Relaxed point defects in SrTbAl4 (R-3m)

Each is one defect in a periodic cell, named by the atoms that it adds and removes. Nearby atoms may have rearranged, and its site needn't be the most stable one. Unless it was free, the lattice is the bulk crystal's, which may come from another functional.

One interstitial H atom (Al8HSr2Tb2), relaxed in r2SCAN with the lattice free:
13
Lattice="2.8725 4.9227 -0.0204 2.8437 -4.906 0.0068 0.0028 -6.5271 -9.3908" pbc="T T T"
Al 0.028 -6.524 -9.338
Tb 2.865 -4.892 -8.723
Al 4.304 -7.337 -7.207
Al 2.85 -9.78 -7.094
Al 1.434 -7.387 -7.105
H 1.168 -2.387 -5.397
Sr 2.881 -4.946 -5.208
Al 2.816 1.589 -4.51
Sr 2.885 -1.645 -4.028
Al 4.279 0.826 -2.159
Al 1.446 0.809 -2.128
Al 2.872 3.247 -2.149
Tb 2.852 -1.642 -0.523
